Relaxed structures from a DFT study of these cases:
- interstitial Fe in CoSi2 (Fm-3m)
- Fe on Co's site in CoSi2 (Fm-3m)
- Fe on Si's site in CoSi2 (Fm-3m)

They can include metastable forms and reference structures, such as a clean host or a free molecule. Learned potentials proposed many of the starting structures, and made any amorphous part.

A periodic cell (Co64FeSi128), relaxed in r2SCAN:
193
Lattice="0 10.632 10.632 10.632 0 10.632 10.632 10.632 0" pbc="T T T"
Co 7.974 7.974 0.003
Co 2.658 2.658 0.053
Si 1.276 1.276 1.276
Si 4.04 4.04 1.276
Si 6.649 6.649 1.331
Si 9.299 9.299 1.331
Co 2.658 0.053 2.658
Co 0.053 2.658 2.658
Fe 2.658 2.658 2.658
Co 5.263 2.658 2.658
Co 2.658 5.263 2.658
Si 4.04 1.276 4.04
Si 1.276 4.04 4.04
Si 4.04 4.04 4.04
Si 6.646 3.983 3.983
Si 3.983 6.646 3.983
Si 6.649 6.649 3.985
Si 9.303 6.645 3.983
Si 6.645 9.303 3.983
Si 9.299 9.299 3.985
Si 11.965 9.302 3.983
Si 11.908 11.908 4.04
Si 9.302 11.965 3.983
Co 2.658 2.658 5.263
Co 5.333 5.333 5.333
Co 10.631 5.317 5.317
Co 7.974 7.974 5.313
Co 5.317 10.631 5.317
Co 10.615 10.615 5.333
Si 6.649 1.331 6.649
Si 3.983 3.983 6.646
Si 6.649 3.985 6.649
Si 9.303 3.983 6.645
Si 1.331 6.649 6.649
Si 3.985 6.649 6.649
Si 9.304 6.644 6.644
Si 11.965 6.645 6.645
Si 3.983 9.303 6.645
Si 6.644 9.304 6.644
Si 11.963 9.299 6.649
Si 14.617 9.299 6.649
Si 6.645 11.965 6.645
Si 9.299 11.963 6.649
Si 11.965 11.965 6.646
Si 14.615 11.965 6.646
Si 9.299 14.617 6.649
Si 11.965 14.615 6.646
Si 6.656 6.656 6.656
Si 9.292 9.292 6.656
Co 7.974 0.003 7.974
Co 7.974 5.313 7.974
Co 0.003 7.974 7.974
Co 5.313 7.974 7.974
Co 10.635 7.974 7.974
Co 15.945 7.974 7.974
Co 7.974 10.635 7.974
Co 13.29 10.638 7.971
Co 10.638 13.29 7.971
Co 15.941 13.29 7.971
Co 7.974 15.945 7.974
Co 13.29 15.941 7.971
Si 9.299 1.331 9.299
Si 6.645 3.983 9.303
Si 9.299 3.985 9.299
Si 11.965 3.983 9.302
Si 3.983 6.645 9.303
Si 6.644 6.644 9.304
Si 11.963 6.649 9.299
Si 14.617 6.649 9.299
Si 9.292 6.656 9.292
Si 1.331 9.299 9.299
Si 3.985 9.299 9.299
Si 6.656 9.292 9.292
Si 9.304 9.304 9.304
Si 11.965 9.303 9.303
Si 14.615 9.303 9.303
Si 17.276 9.304 9.304
Si 3.983 11.965 9.302
Si 6.649 11.963 9.299
Si 9.303 11.965 9.303
Si 11.96 11.96 9.306
Si 14.619 11.96 9.306
Si 17.277 11.965 9.303
Si 6.649 14.617 9.299
Si 9.303 14.615 9.303
Si 11.96 14.619 9.306
Si 14.619 14.619 9.306
Si 9.304 17.276 9.304
Si 11.965 17.277 9.303
Co 5.317 5.317 10.631
Co 10.615 5.333 10.615
Co 7.974 7.974 10.635
Co 13.29 7.971 10.638
Co 5.333 10.615 10.615
Co 10.631 10.631 10.631
Co 15.949 10.631 10.631
Co 7.971 13.29 10.638
Co 13.29 13.29 10.632
Co 18.609 13.29 10.638
Co 10.631 15.949 10.631
Co 13.29 18.609 10.638
Si 11.908 4.04 11.908
Si 4.04 11.908 11.908
Si 9.302 3.983 11.965
Si 6.645 6.645 11.965
Si 9.299 6.649 11.963
Si 11.965 6.646 11.965
Si 14.615 6.646 11.965
Si 3.983 9.302 11.965
Si 6.649 9.299 11.963
Si 9.303 9.303 11.965
Si 11.96 9.306 11.96
Si 14.619 9.306 11.96
Si 17.277 9.303 11.965
Si 6.646 11.965 11.965
Si 9.306 11.96 11.96
Si 11.961 11.961 11.961
Si 14.619 11.961 11.961
Si 17.273 11.96 11.96
Si 19.934 11.965 11.965
Si 6.646 14.615 11.965
Si 9.306 14.619 11.96
Si 11.961 14.619 11.961
Si 14.619 14.619 11.961
Si 17.273 14.619 11.96
Si 9.303 17.277 11.965
Si 11.96 17.273 11.96
Si 14.619 17.273 11.96
Si 11.965 19.934 11.965
Co 10.638 7.971 13.29
Co 15.941 7.971 13.29
Co 7.971 10.638 13.29
Co 13.29 10.632 13.29
Co 18.609 10.638 13.29
Co 10.632 13.29 13.29
Co 15.948 13.29 13.29
Co 7.971 15.941 13.29
Co 13.29 15.948 13.29
Co 18.609 15.941 13.29
Co 10.638 18.609 13.29
Co 15.941 18.609 13.29
Si 9.299 6.649 14.617
Si 11.965 6.646 14.615
Si 6.649 9.299 14.617
Si 9.303 9.303 14.615
Si 11.96 9.306 14.619
Si 14.619 9.306 14.619
Si 6.646 11.965 14.615
Si 9.306 11.96 14.619
Si 11.961 11.961 14.619
Si 14.619 11.961 14.619
Si 17.273 11.96 14.619
Si 9.306 14.619 14.619
Si 11.961 14.619 14.619
Si 14.619 14.619 14.619
Si 17.273 14.619 14.619
Si 19.934 14.615 14.615
Si 11.96 17.273 14.619
Si 14.619 17.273 14.619
Si 17.277 17.277 14.615
Si 14.615 19.934 14.615
Co 7.974 7.974 15.945
Co 13.29 7.971 15.941
Co 10.631 10.631 15.949
Co 7.971 13.29 15.941
Co 13.29 13.29 15.948
Co 18.609 13.29 15.941
Co 15.949 15.949 15.949
Co 13.29 18.609 15.941
Co 21.247 15.965 15.965
Co 15.965 21.247 15.965
Si 9.304 9.304 17.276
Si 11.965 9.303 17.277
Si 9.303 11.965 17.277
Si 11.96 11.96 17.273
Si 14.619 11.96 17.273
Si 11.96 14.619 17.273
Si 14.619 14.619 17.273
Si 17.277 14.615 17.277
Si 14.615 17.277 17.277
Si 17.276 17.276 17.276
Si 19.924 17.287 17.287
Si 17.287 19.924 17.287
Co 13.29 10.638 18.609
Co 10.638 13.29 18.609
Co 15.941 13.29 18.609
Co 13.29 15.941 18.609
Si 11.965 11.965 19.934
Si 14.615 14.615 19.934
Si 17.287 17.287 19.924
Si 19.924 19.924 19.924
Co 15.965 15.965 21.247
Co 21.247 21.247 21.247

A periodic cell (Co63FeSi128), relaxed in r2SCAN:
192
Lattice="0 10.632 10.632 10.632 0 10.632 10.632 10.632 0" pbc="T T T"
Fe 0 0 0
Co 2.663 2.663 0
Co 5.316 5.316 0
Co 7.969 7.969 0
Si 1.327 1.327 1.327
Si 3.989 3.989 1.332
Si 6.643 6.643 1.332
Si 9.305 9.305 1.327
Co 2.663 0 2.663
Co 0 2.663 2.663
Co 5.316 2.658 2.658
Co 2.658 5.316 2.658
Co 7.974 5.316 2.658
Co 5.316 7.974 2.658
Co 10.632 7.969 2.663
Co 7.969 10.632 2.663
Si 3.989 1.332 3.989
Si 1.332 3.989 3.989
Si 3.988 3.988 3.988
Si 6.645 3.987 3.987
Si 3.987 6.645 3.987
Si 6.644 6.644 3.988
Si 9.3 6.643 3.989
Si 6.643 9.3 3.989
Si 9.304 9.304 3.986
Si 11.96 9.304 3.986
Si 9.304 11.96 3.986
Si 11.96 11.96 3.986
Co 5.316 0 5.316
Co 2.658 2.658 5.316
Co 7.974 2.658 5.316
Co 0 5.316 5.316
Co 5.316 5.316 5.316
Co 10.632 5.316 5.316
Co 2.658 7.974 5.316
Co 7.974 7.974 5.316
Co 13.29 7.974 5.316
Co 5.316 10.632 5.316
Co 10.632 10.632 5.319
Co 7.974 13.29 5.316
Si 6.643 1.332 6.643
Si 3.987 3.987 6.645
Si 6.644 3.988 6.644
Si 9.3 3.989 6.643
Si 1.332 6.643 6.643
Si 3.988 6.644 6.644
Si 6.645 6.645 6.645
Si 9.303 6.645 6.645
Si 11.961 6.645 6.645
Si 3.989 9.3 6.643
Si 6.645 9.303 6.645
Si 9.303 9.303 6.645
Si 11.961 9.303 6.645
Si 14.619 9.303 6.645
Si 6.645 11.961 6.645
Si 9.303 11.961 6.645
Si 11.961 11.961 6.645
Si 14.619 11.961 6.645
Si 9.303 14.619 6.645
Si 11.961 14.619 6.645
Co 7.969 0 7.969
Co 5.316 2.658 7.974
Co 10.632 2.663 7.969
Co 2.658 5.316 7.974
Co 7.974 5.316 7.974
Co 13.29 5.316 7.974
Co 0 7.969 7.969
Co 5.316 7.974 7.974
Co 10.632 7.973 7.973
Co 15.948 7.974 7.974
Co 2.663 10.632 7.969
Co 7.973 10.632 7.973
Co 13.29 10.632 7.973
Co 5.316 13.29 7.974
Co 10.632 13.29 7.973
Co 7.974 15.948 7.974
Si 9.305 1.327 9.305
Si 6.643 3.989 9.3
Si 9.304 3.986 9.304
Si 11.96 3.986 9.304
Si 3.989 6.643 9.3
Si 6.645 6.645 9.303
Si 9.303 6.645 9.303
Si 11.961 6.645 9.303
Si 14.619 6.645 9.303
Si 1.327 9.305 9.305
Si 3.986 9.304 9.304
Si 6.645 9.303 9.303
Si 9.303 9.303 9.303
Si 11.961 9.303 9.303
Si 14.619 9.303 9.303
Si 17.278 9.304 9.304
Si 3.986 11.96 9.304
Si 6.645 11.961 9.303
Si 9.303 11.961 9.303
Si 11.961 11.961 9.303
Si 14.619 11.961 9.303
Si 17.278 11.96 9.304
Si 6.645 14.619 9.303
Si 9.303 14.619 9.303
Si 11.961 14.619 9.303
Si 14.619 14.619 9.303
Si 9.304 17.278 9.304
Si 11.96 17.278 9.304
Co 7.969 2.663 10.632
Co 5.316 5.316 10.632
Co 10.632 5.319 10.632
Co 2.663 7.969 10.632
Co 7.973 7.973 10.632
Co 13.29 7.973 10.632
Co 5.319 10.632 10.632
Co 10.632 10.632 10.632
Co 15.945 10.632 10.632
Co 7.973 13.29 10.632
Co 13.29 13.29 10.632
Co 10.632 15.945 10.632
Si 9.304 3.986 11.96
Si 11.96 3.986 11.96
Si 6.645 6.645 11.961
Si 9.303 6.645 11.961
Si 11.961 6.645 11.961
Si 14.619 6.645 11.961
Si 3.986 9.304 11.96
Si 6.645 9.303 11.961
Si 9.303 9.303 11.961
Si 11.961 9.303 11.961
Si 14.619 9.303 11.961
Si 17.278 9.304 11.96
Si 3.986 11.96 11.96
Si 6.645 11.961 11.961
Si 9.303 11.961 11.961
Si 11.961 11.961 11.961
Si 14.619 11.961 11.961
Si 17.278 11.96 11.96
Si 19.937 11.959 11.959
Si 6.645 14.619 11.961
Si 9.303 14.619 11.961
Si 11.961 14.619 11.961
Si 14.619 14.619 11.961
Si 17.275 14.621 11.964
Si 9.304 17.278 11.96
Si 11.96 17.278 11.96
Si 14.621 17.275 11.964
Si 11.959 19.937 11.959
Co 7.974 5.316 13.29
Co 5.316 7.974 13.29
Co 10.632 7.973 13.29
Co 7.973 10.632 13.29
Co 13.29 10.632 13.29
Co 10.632 13.29 13.29
Co 15.948 13.29 13.29
Co 13.29 15.948 13.29
Si 9.303 6.645 14.619
Si 11.961 6.645 14.619
Si 6.645 9.303 14.619
Si 9.303 9.303 14.619
Si 11.961 9.303 14.619
Si 14.619 9.303 14.619
Si 6.645 11.961 14.619
Si 9.303 11.961 14.619
Si 11.961 11.961 14.619
Si 14.619 11.961 14.619
Si 17.275 11.964 14.621
Si 9.303 14.619 14.619
Si 11.961 14.619 14.619
Si 14.619 14.619 14.619
Si 17.276 14.62 14.62
Si 19.932 14.621 14.621
Si 11.964 17.275 14.621
Si 14.62 17.276 14.62
Si 17.277 17.277 14.619
Si 14.621 19.932 14.621
Co 7.974 7.974 15.948
Co 10.632 10.632 15.945
Co 13.29 13.29 15.948
Co 15.948 15.948 15.948
Si 9.304 9.304 17.278
Si 11.96 9.304 17.278
Si 9.304 11.96 17.278
Si 11.96 11.96 17.278
Si 14.621 11.964 17.275
Si 11.964 14.621 17.275
Si 14.62 14.62 17.276
Si 17.277 14.619 17.277
Si 14.619 17.277 17.277
Si 17.276 17.276 17.276
Si 19.932 17.275 17.275
Si 17.275 19.932 17.275
Si 11.959 11.959 19.937
Si 14.621 14.621 19.932
Si 17.275 17.275 19.932
Si 19.937 19.937 19.937

A periodic cell (Co64FeSi127, net moment 2.6 μB), relaxed in r2SCAN:
192
Lattice="0 10.632 10.632 10.632 0 10.632 10.632 10.632 0" pbc="T T T"
Co 0.008 0.008 0.008
Co 2.65 2.65 0.008
Co 5.316 5.316 -0.002
Co 7.974 7.974 -0.002
Fe 1.329 1.329 1.329
Si 3.992 3.992 1.327
Si 6.645 6.645 1.326
Si 9.298 9.298 1.327
Co 2.65 0.008 2.65
Co 0.008 2.65 2.65
Co 5.317 2.661 2.661
Co 2.661 5.317 2.661
Co 7.974 5.316 2.657
Co 5.316 7.974 2.657
Co 10.629 7.972 2.661
Co 7.972 10.629 2.661
Si 3.992 1.327 3.992
Si 1.327 3.992 3.992
Si 3.989 3.989 3.989
Si 6.647 3.989 3.989
Si 3.989 6.647 3.989
Si 6.645 6.645 3.984
Si 9.301 6.643 3.989
Si 6.643 9.301 3.989
Si 9.301 9.301 3.989
Si 11.963 9.298 3.992
Si 9.298 11.963 3.992
Si 11.961 11.961 3.999
Co 5.316 -0.002 5.316
Co 2.661 2.661 5.317
Co 7.974 2.657 5.316
Co -0.002 5.316 5.316
Co 5.318 5.318 5.318
Co 10.633 5.316 5.316
Co 2.657 7.974 5.316
Co 7.972 7.972 5.318
Co 13.292 7.974 5.316
Co 5.316 10.633 5.316
Co 10.629 10.629 5.317
Co 7.974 13.292 5.316
Si 6.645 1.326 6.645
Si 3.989 3.989 6.647
Si 6.645 3.984 6.645
Si 9.301 3.989 6.643
Si 1.326 6.645 6.645
Si 3.984 6.645 6.645
Si 6.645 6.645 6.645
Si 9.306 6.645 6.645
Si 11.964 6.645 6.645
Si 3.989 9.301 6.643
Si 6.645 9.306 6.645
Si 9.301 9.301 6.647
Si 11.961 9.302 6.646
Si 14.617 9.305 6.644
Si 6.645 11.964 6.645
Si 9.302 11.961 6.646
Si 11.961 11.961 6.644
Si 14.62 11.961 6.646
Si 9.305 14.617 6.644
Si 11.961 14.62 6.646
Co 7.974 -0.002 7.974
Co 5.316 2.657 7.974
Co 10.629 2.661 7.972
Co 2.657 5.316 7.974
Co 7.972 5.318 7.972
Co 13.292 5.316 7.974
Co -0.002 7.974 7.974
Co 5.318 7.972 7.972
Co 10.633 7.974 7.974
Co 15.947 7.975 7.975
Co 2.661 10.629 7.972
Co 7.974 10.633 7.974
Co 13.289 10.633 7.974
Co 5.316 13.292 7.974
Co 10.633 13.289 7.974
Co 7.975 15.947 7.975
Si 9.298 1.327 9.298
Si 6.643 3.989 9.301
Si 9.301 3.989 9.301
Si 11.963 3.992 9.298
Si 3.989 6.643 9.301
Si 6.645 6.645 9.306
Si 9.301 6.647 9.301
Si 11.961 6.646 9.302
Si 14.617 6.644 9.305
Si 1.327 9.298 9.298
Si 3.989 9.301 9.301
Si 6.647 9.301 9.301
Si 9.302 9.302 9.302
Si 11.962 9.303 9.303
Si 14.619 9.303 9.303
Si 17.278 9.305 9.305
Si 3.992 11.963 9.298
Si 6.646 11.961 9.302
Si 9.303 11.962 9.303
Si 11.961 11.961 9.304
Si 14.619 11.96 9.303
Si 17.275 11.961 9.302
Si 6.644 14.617 9.305
Si 9.303 14.619 9.303
Si 11.96 14.619 9.303
Si 14.62 14.62 9.302
Si 9.305 17.278 9.305
Si 11.961 17.275 9.302
Co 7.972 2.661 10.629
Co 5.316 5.316 10.633
Co 10.629 5.317 10.629
Co 2.661 7.972 10.629
Co 7.974 7.974 10.633
Co 13.289 7.974 10.633
Co 5.317 10.629 10.629
Co 10.631 10.631 10.631
Co 15.948 10.633 10.633
Co 7.974 13.289 10.633
Co 13.29 13.29 10.631
Co 10.633 15.948 10.633
Si 9.298 3.992 11.963
Si 11.961 3.999 11.961
Si 6.645 6.645 11.964
Si 9.302 6.646 11.961
Si 11.961 6.644 11.961
Si 14.62 6.646 11.961
Si 3.992 9.298 11.963
Si 6.646 9.302 11.961
Si 9.303 9.303 11.962
Si 11.961 9.304 11.961
Si 14.619 9.303 11.96
Si 17.275 9.302 11.961
Si 3.999 11.961 11.961
Si 6.644 11.961 11.961
Si 9.304 11.961 11.961
Si 11.961 11.961 11.961
Si 14.618 11.961 11.961
Si 17.278 11.961 11.961
Si 19.923 11.961 11.961
Si 6.646 14.62 11.961
Si 9.303 14.619 11.96
Si 11.961 14.618 11.961
Si 14.619 14.619 11.962
Si 17.275 14.62 11.961
Si 9.302 17.275 11.961
Si 11.961 17.278 11.961
Si 14.62 17.275 11.961
Si 11.961 19.923 11.961
Co 7.974 5.316 13.292
Co 5.316 7.974 13.292
Co 10.633 7.974 13.289
Co 7.974 10.633 13.289
Co 13.29 10.631 13.29
Co 10.631 13.29 13.29
Co 15.948 13.289 13.289
Co 13.289 15.948 13.289
Si 9.305 6.644 14.617
Si 11.961 6.646 14.62
Si 6.644 9.305 14.617
Si 9.303 9.303 14.619
Si 11.96 9.303 14.619
Si 14.62 9.302 14.62
Si 6.646 11.961 14.62
Si 9.303 11.96 14.619
Si 11.961 11.961 14.618
Si 14.619 11.962 14.619
Si 17.275 11.961 14.62
Si 9.302 14.62 14.62
Si 11.962 14.619 14.619
Si 14.619 14.619 14.619
Si 17.278 14.617 14.617
Si 19.941 14.613 14.613
Si 11.961 17.275 14.62
Si 14.617 17.278 14.617
Si 17.277 17.277 14.621
Si 14.613 19.941 14.613
Co 7.975 7.975 15.947
Co 10.633 10.633 15.948
Co 13.289 13.289 15.948
Co 15.947 15.947 15.947
Si 9.305 9.305 17.278
Si 11.961 9.302 17.275
Si 9.302 11.961 17.275
Si 11.961 11.961 17.278
Si 14.62 11.961 17.275
Si 11.961 14.62 17.275
Si 14.617 14.617 17.278
Si 17.277 14.621 17.277
Si 14.621 17.277 17.277
Si 17.277 17.277 17.277
Si 19.933 17.277 17.277
Si 17.277 19.933 17.277
Si 11.961 11.961 19.923
Si 14.613 14.613 19.941
Si 17.277 17.277 19.933
Si 19.941 19.941 19.941
